Relaxed point defects in BiPm3O6 (Ia-3)

Each is one defect in a periodic cell, named by the atoms that it adds and removes. Nearby atoms may have rearranged, and its site needn't be the most stable one. Unless it was free, the lattice is the bulk crystal's, which may come from another functional.

O in place of one Pm atom (Bi8O49Pm23, charge +1), loosely relaxed in r2SCAN:
80
Lattice="0 0 -11.0492 0 11.0492 0 11.0492 0 0" pbc="T T T"
Pm 8.275 0.447 -11.013
Pm 2.777 5.167 -11.039
Pm 2.735 10.719 -11.03
Pm 5.525 2.758 -10.709
Pm 11.039 8.369 -10.605
O 6.948 4.327 -9.968
O 8.688 9.302 -10.006
O 9.536 2.14 -9.877
O 1.554 6.76 -9.86
O 4.442 9.554 -9.766
O 9.856 10.2 -9.818
O 3.7 1.433 -9.685
O 1.34 3.691 -9.594
O 6.794 7.293 -9.571
O 6.771 1.211 -9.4
O 1.559 9.644 -9.424
O 4.08 4.193 -9.196
O 9.609 6.803 -9.176
Bi 2.788 8.245 -8.386
Pm 5.175 0.008 -8.274
Bi 8.323 2.683 -8.233
Bi 2.773 2.766 -8.247
Pm 0.375 5.525 -8.248
Pm 5.85 5.474 -8.227
Bi 8.201 8.166 -8.182
O 1.549 1.408 -7.258
O 6.89 9.695 -7.329
O 9.775 4.326 -7.158
O 4.312 6.65 -7.01
O 4.273 1.854 -6.924
O 1.273 7.162 -6.896
O 1.841 4.167 -6.844
O 7.267 6.885 -6.784
O 9.562 8.918 -6.832
O 6.659 4.063 -6.71
O 3.936 9.749 -6.714
O 9.277 1.434 -6.647
Pm 11.018 2.689 -5.956
Pm 5.483 8.277 -5.827
Pm 8.334 10.682 -5.609
Pm 2.752 0.352 -5.52
Pm 8.352 5.162 -5.479
Pm 2.828 5.87 -5.479
Pm 0.027 8.238 -5.198
Pm 5.54 2.844 -5.137
O 7.123 1.297 -4.391
O 1.16 1.594 -4.265
O 3.932 4.259 -4.252
O 9.404 6.865 -4.279
O 1.739 9.673 -4.284
O 9.929 3.889 -4.219
O 6.775 9.397 -4.237
O 4.333 7.212 -4.1
O 9.803 9.902 -4.026
O 4.145 1.244 -3.901
O 1.314 6.716 -3.913
O 6.906 4.335 -3.783
Pm 0.356 0.001 -2.765
Pm 5.888 0.025 -2.82
Bi 2.726 2.778 -2.78
Bi 8.34 2.753 -2.784
Pm 5.208 5.55 -2.673
Pm 10.707 5.556 -2.734
Bi 2.731 8.303 -2.704
Bi 8.333 8.351 -2.743
O 4.182 9.847 -1.675
O 9.78 1.193 -1.618
O 6.924 6.803 -1.611
O 1.308 4.392 -1.538
O 6.724 1.703 -1.352
O 4.276 3.845 -1.304
O 1.165 9.441 -1.275
O 7.172 9.824 -1.299
O 1.703 1.356 -1.242
O 9.368 4.219 -1.24
O 9.889 7.174 -1.25
O 4.003 6.828 -1.028
Pm 11.045 2.756 -0.341
Pm 5.588 8.396 -0.346
Pm 8.294 5.879 -0.003

O in place of one Pm atom (Bi8O49Pm23, charge +3), loosely relaxed in r2SCAN:
80
Lattice="0 0 -11.0492 0 11.0492 0 11.0492 0 0" pbc="T T T"
Pm 8.262 0.446 -10.984
Pm 2.75 10.725 -11.034
Pm 5.509 2.782 -10.685
Pm 11.043 8.397 -10.595
O 8.674 9.321 -9.98
O 1.542 6.753 -9.858
O 9.479 2.271 -9.81
O 4.485 9.593 -9.776
O 9.841 10.216 -9.776
O 3.754 1.457 -9.696
O 7.183 4.181 -9.74
O 1.364 3.696 -9.603
O 6.782 7.229 -9.578
O 1.592 9.634 -9.404
O 6.871 1.376 -9.184
O 4.109 4.226 -9.205
O 9.611 6.826 -9.169
Bi 2.801 8.233 -8.389
Bi 2.77 2.774 -8.252
Bi 8.244 2.827 -8.279
Pm 0.376 5.545 -8.273
Pm 5.175 0 -8.246
Pm 5.851 5.504 -8.217
Bi 8.191 8.147 -8.172
O 1.535 1.395 -7.288
O 9.646 4.249 -7.342
O 6.867 9.658 -7.327
O 4.248 1.878 -6.928
O 6.851 3.786 -6.927
O 4.343 6.57 -6.948
O 1.287 7.176 -6.91
O 9.018 1.565 -6.774
O 1.749 4.148 -6.837
O 7.256 6.835 -6.773
O 9.53 8.917 -6.814
O 3.94 9.748 -6.725
Pm 10.997 2.638 -6.019
Pm 5.469 8.257 -5.806
Pm 8.284 10.681 -5.614
Pm 2.734 0.346 -5.526
Pm 8.383 5.163 -5.457
Pm 2.798 5.837 -5.459
Pm 0.031 8.263 -5.203
Pm 5.546 2.791 -5.147
O 7.13 1.289 -4.342
O 1.139 1.614 -4.292
O 9.96 3.895 -4.295
O 3.952 4.229 -4.269
O 9.401 6.863 -4.277
O 1.729 9.691 -4.271
O 6.781 9.398 -4.239
O 4.298 7.215 -4.089
O 9.792 9.946 -4.054
O 4.167 1.239 -3.931
O 6.9 4.343 -3.906
O 1.301 6.727 -3.915
Pm 0.346 0.007 -2.76
Pm 5.89 0.012 -2.792
Bi 8.342 2.731 -2.763
Bi 2.729 2.756 -2.793
Pm 5.215 5.557 -2.705
Pm 10.72 5.553 -2.746
Bi 2.724 8.303 -2.697
Bi 8.342 8.354 -2.743
O 4.184 9.842 -1.675
O 9.748 1.207 -1.559
O 6.948 6.783 -1.613
O 1.306 4.358 -1.548
O 6.73 1.714 -1.287
O 4.325 3.867 -1.281
O 9.363 4.211 -1.257
O 1.149 9.473 -1.258
O 7.186 9.837 -1.27
O 1.687 1.367 -1.241
O 9.897 7.156 -1.23
O 4.012 6.826 -1.044
Pm 0.011 2.785 -0.331
Pm 5.587 8.389 -0.348
Pm 2.777 5.183 -0.013
Pm 8.35 5.892 -0.01

O in place of one Pm atom (Bi8O49Pm23, charge -1), loosely relaxed in r2SCAN:
80
Lattice="0 0 -11.0492 0 11.0492 0 11.0492 0 0" pbc="T T T"
Pm 8.282 0.466 -11.005
Pm 2.753 5.191 -11.032
Pm 8.32 5.88 -11.039
Pm 2.78 10.725 -11.02
Pm 5.51 2.807 -10.696
Pm 0.019 8.385 -10.608
O 8.687 9.32 -10.01
O 9.55 2.118 -9.882
O 7.1 4.291 -9.906
O 1.546 6.805 -9.861
O 3.854 1.357 -9.796
O 4.443 9.469 -9.773
O 9.872 10.205 -9.819
O 1.216 3.867 -9.671
O 6.805 7.287 -9.59
O 4.224 4.407 -9.47
O 6.792 1.205 -9.406
O 1.572 9.674 -9.433
O 9.617 6.832 -9.18
Bi 2.799 8.252 -8.381
Pm 5.177 0.015 -8.307
Pm 5.847 5.474 -8.279
Bi 2.754 2.745 -8.188
Bi 8.312 2.694 -8.239
Pm 0.359 5.506 -8.234
Bi 8.207 8.177 -8.183
O 6.891 9.694 -7.325
O 9.715 4.317 -7.176
O 1.495 1.333 -7.094
O 4.303 6.617 -7.01
O 1.272 7.23 -6.891
O 4.419 1.612 -6.794
O 7.27 6.892 -6.787
O 9.554 8.933 -6.811
O 6.624 4.042 -6.727
O 1.606 4.262 -6.682
O 3.908 9.681 -6.734
O 9.231 1.44 -6.601
Pm 11.039 2.668 -5.928
Pm 5.471 8.26 -5.844
Pm 8.322 10.69 -5.604
Pm 2.773 0.338 -5.532
Pm 8.329 5.148 -5.497
Pm 2.775 5.863 -5.491
Pm 0.034 8.264 -5.202
Pm 5.541 2.787 -5.136
O 7.165 1.299 -4.33
O 3.922 4.242 -4.298
O 9.408 6.858 -4.31
O 1.713 9.683 -4.277
O 1.171 1.603 -4.199
O 9.889 3.89 -4.207
O 6.748 9.408 -4.246
O 4.33 7.215 -4.114
O 9.771 9.893 -3.99
O 1.304 6.742 -3.896
O 4.165 1.225 -3.835
O 6.898 4.345 -3.799
Pm 5.895 0.031 -2.79
Bi 2.729 2.772 -2.775
Bi 8.328 2.761 -2.773
Pm 10.698 5.548 -2.751
Bi 8.321 8.333 -2.754
Pm 0.354 0.007 -2.749
Pm 5.193 5.531 -2.705
Bi 2.738 8.297 -2.707
O 4.205 9.84 -1.669
O 9.758 1.203 -1.645
O 1.309 4.369 -1.624
O 6.916 6.759 -1.6
O 6.731 1.696 -1.337
O 4.293 3.859 -1.347
O 9.89 7.202 -1.273
O 1.177 9.43 -1.286
O 7.197 9.796 -1.294
O 1.691 1.349 -1.217
O 9.397 4.244 -1.224
O 3.972 6.857 -1.095
Pm 5.584 8.368 -0.359
Pm 0.009 2.786 -0.325

O in place of one Pm atom (Bi8O49Pm23, charge -3), loosely relaxed in r2SCAN:
80
Lattice="0 0 -11.0492 0 11.0492 0 11.0492 0 0" pbc="T T T"
Pm 8.311 0.399 -11.018
Pm 2.78 5.18 -11.027
Pm 8.313 5.913 -10.996
Pm 2.777 10.729 -11.004
Pm 5.548 2.792 -10.68
O 8.878 9.251 -10.732
Pm 0.02 8.36 -10.621
O 1.629 6.8 -9.851
O 3.862 1.378 -9.812
O 9.607 2.024 -9.844
O 7.192 4.192 -9.848
O 6.622 7.059 -9.801
O 4.443 9.477 -9.76
O 1.22 3.878 -9.674
O 9.664 9.946 -9.609
O 4.254 4.397 -9.47
O 6.808 1.164 -9.41
O 1.56 9.69 -9.426
O 9.708 6.763 -9.305
Bi 2.8 8.276 -8.363
Pm 5.17 0.025 -8.265
Pm 0.353 5.546 -8.261
Pm 5.885 5.516 -8.284
Bi 8.321 2.664 -8.248
Bi 2.755 2.775 -8.192
Bi 8.26 8.359 -8.217
O 9.721 4.337 -7.182
O 1.485 1.361 -7.097
O 6.794 9.906 -7.109
O 4.305 6.646 -7.023
O 1.256 7.243 -6.876
O 4.39 1.645 -6.793
O 7.244 6.927 -6.771
O 6.655 4.01 -6.722
O 1.635 4.274 -6.689
O 3.86 9.699 -6.722
O 9.56 8.991 -6.641
O 9.27 1.443 -6.545
Pm 11.03 2.707 -5.925
Pm 5.534 8.296 -5.855
Pm 8.342 10.69 -5.555
Pm 2.753 0.356 -5.534
Pm 8.303 5.196 -5.533
Pm 2.78 5.894 -5.506
Pm 0.007 8.285 -5.154
Pm 5.547 2.791 -5.142
O 7.121 1.302 -4.31
O 3.914 4.25 -4.304
O 1.706 9.713 -4.276
O 1.172 1.65 -4.186
O 9.861 3.894 -4.22
O 9.366 6.877 -4.249
O 6.775 9.362 -4.165
O 4.327 7.237 -4.123
O 1.301 6.697 -3.9
O 9.799 9.912 -3.884
O 4.14 1.237 -3.843
O 6.894 4.342 -3.811
Pm 5.866 0.017 -2.786
Bi 2.742 2.787 -2.767
Bi 8.322 2.762 -2.773
Pm 10.697 5.521 -2.753
Pm 0.376 0.023 -2.737
Pm 5.202 5.552 -2.735
Bi 2.738 8.299 -2.699
Bi 8.356 8.351 -2.683
O 6.928 6.774 -1.694
O 4.126 9.85 -1.695
O 9.768 1.2 -1.622
O 1.321 4.361 -1.609
O 6.74 1.687 -1.332
O 4.338 3.866 -1.348
O 9.955 7.096 -1.286
O 1.176 9.454 -1.282
O 7.034 9.818 -1.283
O 1.694 1.373 -1.187
O 9.373 4.195 -1.227
O 3.932 6.846 -1.152
Pm 11.045 2.794 -0.309
Pm 5.573 8.314 -0.349

O in place of one Pm atom (Bi8O49Pm23, charge -5), loosely relaxed in r2SCAN:
80
Lattice="0 0 -11.0492 0 11.0492 0 11.0492 0 0" pbc="T T T"
Pm 2.829 5.157 -11.023
Pm 8.32 5.877 -10.993
Pm 2.767 10.709 -11.023
Pm 8.376 0.345 -10.888
Pm 5.577 2.831 -10.711
Pm 0.085 8.223 -10.74
O 9.333 9.414 -10.437
O 9.649 2.099 -9.86
O 7.145 4.237 -9.925
O 3.804 1.357 -9.827
O 1.754 6.769 -9.828
O 6.677 7.111 -9.836
O 4.404 9.448 -9.773
O 1.272 3.83 -9.69
O 6.644 1.227 -9.526
O 9.85 6.635 -9.499
O 1.476 9.676 -9.511
O 4.28 4.389 -9.45
Bi 8.4 8.883 -8.417
O 8.624 11.045 -8.402
Pm 5.156 -0.001 -8.282
Pm 0.349 5.511 -8.284
Pm 5.991 5.531 -8.284
Bi 2.764 8.284 -8.346
Bi 8.37 2.202 -8.166
Bi 2.79 2.77 -8.216
O 1.502 1.368 -7.083
O 9.819 4.374 -7.101
O 4.262 6.674 -7.141
O 6.683 9.848 -7.046
O 1.244 7.212 -6.876
O 4.424 1.595 -6.787
O 6.67 3.941 -6.73
O 1.729 4.279 -6.719
O 9.669 9.031 -6.71
O 3.824 9.702 -6.726
O 7.134 6.805 -6.625
O 9.338 1.568 -6.203
Pm 0.073 2.795 -5.859
Pm 5.577 8.234 -5.869
Pm 8.318 5.166 -5.576
Pm 2.819 5.897 -5.551
Pm 8.364 10.689 -5.635
Pm 2.775 0.347 -5.546
Pm 5.581 2.756 -5.156
Pm 0.006 8.264 -5.176
O 7.086 1.226 -4.347
O 3.935 4.224 -4.336
O 1.699 9.705 -4.319
O 9.953 3.936 -4.186
O 9.368 6.892 -4.248
O 4.363 7.167 -4.158
O 1.223 1.647 -4.15
O 6.791 9.338 -4.132
O 1.338 6.687 -3.921
O 9.804 9.906 -3.926
O 4.154 1.216 -3.801
O 6.934 4.267 -3.784
Pm 0.372 0.004 -2.757
Pm 5.92 0.001 -2.754
Bi 8.373 2.699 -2.796
Bi 2.777 2.761 -2.777
Pm 5.24 5.525 -2.768
Pm 10.725 5.521 -2.772
Bi 2.787 8.3 -2.757
Bi 8.371 8.338 -2.699
O 6.927 6.784 -1.735
O 4.158 9.843 -1.708
O 9.814 1.145 -1.571
O 1.331 4.379 -1.591
O 6.799 1.719 -1.384
O 4.352 3.883 -1.382
O 9.946 7.101 -1.361
O 1.236 9.397 -1.383
O 9.368 4.163 -1.286
O 1.709 1.353 -1.21
O 3.931 6.833 -1.2
O 7.075 9.826 -1.158
Pm 5.575 8.29 -0.353
Pm 0.012 2.798 -0.344

O in place of one Pm atom (Bi8O49Pm23, charge -2, atomic moments summing to 0.9 μB), loosely relaxed in r2SCAN:
80
Lattice="0 0 -11.0492 0 11.0492 0 11.0492 0 0" pbc="T T T"
Pm 8.306 0.409 -11.006
Pm 2.785 5.187 -11.039
Pm 8.335 5.924 -11.004
Pm 2.789 10.738 -11.006
Pm 5.525 2.799 -10.677
O 8.873 9.268 -10.7
Pm 0.021 8.371 -10.604
O 1.616 6.795 -9.859
O 3.877 1.393 -9.799
O 9.591 2.081 -9.807
O 7.254 4.153 -9.784
O 6.598 7.003 -9.824
O 4.466 9.497 -9.766
O 1.238 3.871 -9.665
O 9.643 9.941 -9.572
O 4.282 4.413 -9.496
O 1.583 9.687 -9.407
O 6.851 1.244 -9.32
O 9.707 6.768 -9.302
Bi 2.814 8.259 -8.37
Bi 8.29 2.741 -8.265
Pm 5.885 5.522 -8.28
Pm 0.356 5.555 -8.274
Pm 5.178 0.021 -8.247
Bi 2.76 2.789 -8.182
Bi 8.262 8.357 -8.207
O 9.675 4.304 -7.252
O 1.48 1.358 -7.121
O 6.786 9.881 -7.098
O 4.317 6.601 -6.993
O 1.261 7.249 -6.886
O 4.384 1.628 -6.784
O 6.759 3.874 -6.825
O 7.235 6.895 -6.757
O 1.568 4.269 -6.66
O 9.555 9.009 -6.651
O 3.857 9.688 -6.734
O 9.144 1.504 -6.634
Pm 11.021 2.69 -5.953
Pm 5.52 8.276 -5.835
Pm 8.311 10.69 -5.557
Pm 2.75 0.343 -5.533
Pm 8.323 5.194 -5.514
Pm 2.767 5.887 -5.495
Pm 0.014 8.292 -5.159
Pm 5.551 2.763 -5.148
O 7.117 1.293 -4.295
O 3.942 4.247 -4.328
O 9.363 6.88 -4.256
O 1.707 9.711 -4.266
O 1.151 1.64 -4.213
O 9.87 3.892 -4.239
O 6.783 9.356 -4.162
O 4.308 7.238 -4.111
O 6.901 4.333 -3.855
O 1.291 6.702 -3.903
O 9.798 9.94 -3.909
O 4.141 1.248 -3.842
Pm 5.861 0.012 -2.772
Bi 2.736 2.793 -2.782
Bi 8.33 2.755 -2.763
Pm 10.698 5.53 -2.753
Pm 0.377 0.024 -2.731
Pm 5.209 5.556 -2.749
Bi 2.728 8.296 -2.688
Bi 8.358 8.365 -2.686
O 6.948 6.777 -1.713
O 4.124 9.842 -1.698
O 9.772 1.198 -1.576
O 1.308 4.362 -1.596
O 4.337 3.855 -1.366
O 6.746 1.693 -1.309
O 9.964 7.095 -1.27
O 1.174 9.474 -1.261
O 7.037 9.831 -1.273
O 1.708 1.39 -1.197
O 9.36 4.194 -1.233
O 3.948 6.837 -1.16
Pm 5.572 8.311 -0.357
Pm 0.011 2.811 -0.307

O in place of one Pm atom (Bi8O49Pm23, charge -4, atomic moments summing to 0.8 μB), loosely relaxed in r2SCAN:
80
Lattice="0 0 -11.0492 0 11.0492 0 11.0492 0 0" pbc="T T T"
Pm 2.805 5.159 -11.039
Pm 8.319 5.879 -11.02
Pm 2.784 10.717 -11.032
Pm 8.342 0.345 -10.872
Pm 5.58 2.833 -10.71
Pm 0.082 8.275 -10.708
O 9.331 9.469 -10.255
O 7.198 4.214 -9.88
O 1.662 6.75 -9.868
O 3.797 1.392 -9.831
O 9.671 1.975 -9.791
O 6.686 7.099 -9.837
O 4.435 9.466 -9.792
O 1.25 3.835 -9.68
O 6.659 1.222 -9.532
O 4.286 4.412 -9.478
O 1.524 9.679 -9.491
O 9.737 6.746 -9.371
Bi 2.803 8.279 -8.359
Bi 8.404 8.548 -8.416
Pm 5.155 0.023 -8.301
Pm 0.354 5.537 -8.287
Pm 5.972 5.526 -8.287
Bi 2.795 2.784 -8.223
O 8.432 10.997 -8.2
Bi 8.365 2.47 -8.149
O 9.743 4.318 -7.205
O 1.515 1.384 -7.092
O 4.292 6.657 -7.107
O 6.676 9.889 -7.073
O 1.272 7.225 -6.891
O 4.425 1.604 -6.791
O 3.801 9.675 -6.764
O 6.688 3.951 -6.736
O 1.67 4.311 -6.721
O 7.192 6.839 -6.689
O 9.684 8.982 -6.746
O 9.331 1.596 -6.297
Pm 0.081 2.788 -5.869
Pm 5.587 8.245 -5.891
Pm 8.386 10.689 -5.702
Pm 2.777 0.342 -5.555
Pm 8.327 5.175 -5.558
Pm 2.818 5.897 -5.543
Pm 5.578 2.753 -5.15
Pm 0.025 8.269 -5.182
O 7.129 1.242 -4.348
O 3.934 4.223 -4.342
O 9.393 6.882 -4.256
O 1.712 9.706 -4.309
O 1.221 1.639 -4.167
O 9.955 3.956 -4.215
O 4.372 7.194 -4.166
O 6.805 9.325 -4.154
O 1.345 6.695 -3.905
O 9.812 9.899 -3.947
O 4.177 1.201 -3.826
O 6.938 4.277 -3.798
Pm 0.366 0.005 -2.762
Bi 8.361 2.683 -2.793
Bi 2.773 2.754 -2.773
Pm 5.234 5.528 -2.773
Pm 10.731 5.516 -2.754
Bi 2.785 8.305 -2.754
Pm 5.94 11.047 -2.774
Bi 8.365 8.357 -2.744
O 6.934 6.766 -1.727
O 4.182 9.849 -1.708
O 9.791 1.124 -1.557
O 1.332 4.331 -1.604
O 6.792 1.723 -1.394
O 4.354 3.88 -1.383
O 1.226 9.416 -1.362
O 9.953 7.095 -1.306
O 1.702 1.349 -1.216
O 9.391 4.153 -1.248
O 3.933 6.831 -1.195
O 7.117 9.804 -1.184
Pm 5.577 8.292 -0.372
Pm 0.004 2.757 -0.319

O in place of one Bi atom (Bi7O49Pm24, charge -1), loosely relaxed in r2SCAN:
80
Lattice="0 0 -11.0492 0 11.0492 0 11.0492 0 0" pbc="T T T"
Pm 2.743 5.141 -11.041
Pm 5.505 2.757 -10.759
Pm 0.011 8.317 -10.751
O 4.22 1.124 -10.117
O 0.961 4.121 -9.971
O 9.461 9.769 -9.965
O 1.679 6.906 -9.888
O 4.453 4.531 -9.77
O 6.679 6.968 -9.828
O 4.299 9.309 -9.767
O 7.421 4.055 -9.742
O 9.745 1.796 -9.62
O 9.679 6.749 -9.46
O 1.294 9.987 -9.501
O 6.966 1.302 -9.243
Bi 8.197 8.276 -8.416
Pm 5.132 0.015 -8.253
Bi 8.295 2.721 -8.306
Pm 0.311 5.503 -8.348
Bi 2.729 8.323 -8.302
Pm 10.68 10.997 -8.296
Pm 5.818 5.449 -8.242
O 9.573 4.169 -7.384
O 4.11 6.777 -7.387
O 6.758 9.763 -7.184
O 6.857 3.57 -6.996
O 9.148 1.367 -6.875
O 7.343 6.871 -6.934
O 1.172 7.216 -6.891
O 9.734 9.355 -6.947
O 1.022 0.843 -6.773
O 3.89 9.655 -6.693
O 4.464 1.43 -6.646
O 1.345 4.345 -6.598
Pm 0.002 2.754 -5.936
Pm 5.503 8.1 -5.899
Pm 2.726 5.833 -5.637
Pm 8.144 10.657 -5.59
Pm 2.781 0.303 -5.544
Pm 8.028 5.162 -5.502
O 5.612 5.374 -5.426
Pm 5.426 2.829 -5.209
Pm 11.002 8.292 -5.248
O 6.995 1.247 -4.381
O 9.744 3.892 -4.359
O 9.254 6.861 -4.338
O 1.635 9.669 -4.302
O 3.543 4.068 -4.187
O 4.113 7.32 -4.184
O 6.697 9.307 -4.191
O 1.272 1.819 -4.076
O 1.208 6.659 -4.02
O 9.704 9.928 -3.995
O 4.064 1.33 -3.65
O 6.929 4.07 -3.579
Pm 5.171 5.528 -2.997
Bi 8.304 2.593 -2.878
Pm 10.638 5.455 -2.913
Bi 2.704 2.745 -2.761
Bi 2.647 8.179 -2.768
Bi 8.289 8.278 -2.757
Pm 0.317 11.024 -2.795
Pm 5.806 10.992 -2.747
O 1.343 4.169 -1.883
O 6.878 6.705 -1.789
O 4.125 9.708 -1.749
O 4.163 3.664 -1.49
O 9.84 0.989 -1.417
O 6.779 1.632 -1.38
O 9.887 7.069 -1.362
O 1.81 1.428 -1.317
O 9.385 4.086 -1.314
O 3.901 6.7 -1.313
O 1.089 9.533 -1.327
O 7.039 9.72 -1.154
Pm 11.021 2.762 -0.363
Pm 5.452 8.149 -0.378
Pm 8.323 5.808 -0.058
Pm 8.251 0.294 -0.001
Pm 2.824 10.695 -0.038

O in place of one Bi atom (Bi7O49Pm24, charge -3), relaxed in r2SCAN:
80
Lattice="0 0 -11.0492 0 11.0492 0 11.0492 0 0" pbc="T T T"
Pm 2.726 5.155 -11.017
Pm 2.81 10.714 -11.042
Pm 5.468 2.763 -10.697
Pm 0.03 8.271 -10.739
O 4.054 1.193 -10.032
O 0.963 4.114 -9.874
O 7.273 4.174 -9.876
O 1.649 6.881 -9.864
O 9.405 9.682 -9.911
O 9.858 1.612 -9.758
O 6.769 7.166 -9.753
O 4.366 9.342 -9.76
O 4.363 4.547 -9.651
O 6.888 1.152 -9.434
O 9.747 6.728 -9.423
O 1.33 9.829 -9.438
Pm 5.167 0.038 -8.337
Bi 8.282 2.726 -8.321
Pm 0.333 5.513 -8.273
Pm 5.883 5.499 -8.344
Bi 2.795 8.263 -8.316
Bi 8.291 8.28 -8.319
Pm 10.723 11.025 -8.296
O 9.678 4.252 -7.274
O 4.245 6.701 -7.189
O 6.865 9.825 -7.213
O 1.182 0.961 -6.996
O 6.715 3.872 -6.875
O 1.279 7.275 -6.879
O 9.842 9.371 -6.861
O 9.336 1.271 -6.746
O 4.559 1.42 -6.71
O 1.655 4.167 -6.718
O 7.225 6.854 -6.737
O 3.864 9.652 -6.742
Pm 0 2.638 -5.895
Pm 5.546 8.276 -5.923
Pm 2.806 0.356 -5.602
O 0.8 4.818 -5.648
Pm 8.306 5.129 -5.585
Pm 2.822 5.917 -5.491
Pm 8.267 10.672 -5.548
Pm 5.528 2.724 -5.205
Pm 0.047 8.299 -5.201
O 3.884 4.194 -4.36
O 9.467 6.799 -4.411
O 7.22 1.327 -4.311
O 1.656 9.745 -4.341
O 1.193 1.636 -4.182
O 9.732 3.74 -4.193
O 4.392 7.154 -4.217
O 6.715 9.386 -4.225
O 6.851 4.374 -3.922
O 9.717 9.818 -3.88
O 4.221 1.194 -3.825
O 1.381 6.837 -3.793
Pm 10.748 5.455 -2.877
Pm 0.361 0.006 -2.778
Bi 2.77 2.748 -2.782
Bi 8.252 2.787 -2.758
Pm 5.173 5.495 -2.77
Bi 8.301 8.232 -2.801
Bi 2.786 8.331 -2.781
Pm 5.884 11.043 -2.76
O 9.693 1.199 -1.711
O 1.339 4.293 -1.743
O 6.865 6.661 -1.648
O 4.263 9.865 -1.613
O 4.32 3.834 -1.394
O 9.89 7.143 -1.405
O 1.215 9.367 -1.38
O 6.682 1.574 -1.3
O 1.638 1.306 -1.208
O 9.456 4.22 -1.247
O 3.853 6.853 -1.232
O 7.238 9.649 -1.24
Pm 5.528 8.249 -0.37
Pm 0.019 2.783 -0.345
Pm 8.291 0.334 -0.028
Pm 8.342 5.849 -0.019

O in place of one Bi atom (Bi7O49Pm24, charge -5), loosely relaxed in r2SCAN:
80
Lattice="0 0 -11.0492 0 11.0492 0 11.0492 0 0" pbc="T T T"
Pm 2.694 5.174 -11.033
Pm 8.257 5.852 -11.026
Pm 5.457 2.786 -10.677
Pm 11.041 8.265 -10.735
O 4.071 1.146 -10.08
O 9.92 1.467 -9.865
O 0.974 4.067 -9.901
O 1.65 6.912 -9.858
O 9.287 9.606 -9.859
O 7.172 4.218 -9.842
O 4.306 4.546 -9.709
O 6.779 7.281 -9.726
O 4.26 9.295 -9.731
O 1.19 9.919 -9.582
O 6.915 1.191 -9.403
O 9.743 6.677 -9.444
Pm 5.179 0.015 -8.358
Bi 8.363 2.796 -8.345
Pm 0.377 5.454 -8.263
Bi 8.27 8.179 -8.307
Bi 2.705 8.359 -8.255
Pm 10.694 11.025 -8.293
Pm 5.7 5.354 -8.163
O 4.16 6.978 -7.393
O 9.706 4.326 -7.203
O 6.871 9.791 -7.245
O 1.154 0.974 -6.981
O 6.979 3.658 -6.896
O 9.297 1.32 -6.794
O 1.213 7.172 -6.832
O 9.873 9.424 -6.8
O 4.562 1.337 -6.743
O 7.1 6.766 -6.678
O 3.852 9.704 -6.723
O 4.44 4.44 -6.61
O 1.338 4.309 -6.493
Pm 0.019 2.692 -5.875
Pm 5.502 8.283 -5.934
Pm 2.888 5.7 -5.692
Pm 2.793 0.375 -5.593
Pm 8.285 5.117 -5.553
Pm 8.256 10.692 -5.574
Pm 5.355 2.891 -5.349
Pm 0.029 8.256 -5.194
O 9.441 6.792 -4.389
O 1.614 9.74 -4.369
O 7.292 1.319 -4.265
O 4.378 7.099 -4.282
O 6.663 9.442 -4.259
O 9.791 3.804 -4.181
O 1.194 1.646 -4.136
O 3.655 4.158 -4.071
O 6.77 4.377 -3.956
O 4.225 1.21 -3.877
O 9.659 9.792 -3.851
O 1.323 6.773 -3.772
Bi 2.745 8.266 -2.869
Pm 5.855 0.023 -2.795
Bi 8.184 2.741 -2.777
Pm 5.121 5.495 -2.771
Pm 10.693 5.473 -2.798
Bi 8.244 8.238 -2.811
Pm 0.318 11.038 -2.783
Bi 2.798 2.703 -2.69
O 9.608 1.19 -1.767
O 1.322 4.254 -1.755
O 6.793 6.663 -1.609
O 4.249 9.863 -1.633
O 9.795 7.201 -1.396
O 1.19 9.284 -1.441
O 6.681 1.604 -1.308
O 4.33 3.85 -1.345
O 3.813 6.867 -1.257
O 7.206 9.654 -1.256
O 9.427 4.251 -1.177
O 1.469 1.187 -1.132
Pm 11.025 2.757 -0.359
Pm 5.481 8.254 -0.356
Pm 8.269 0.313 -0.009
Pm 2.759 10.69 -0.03
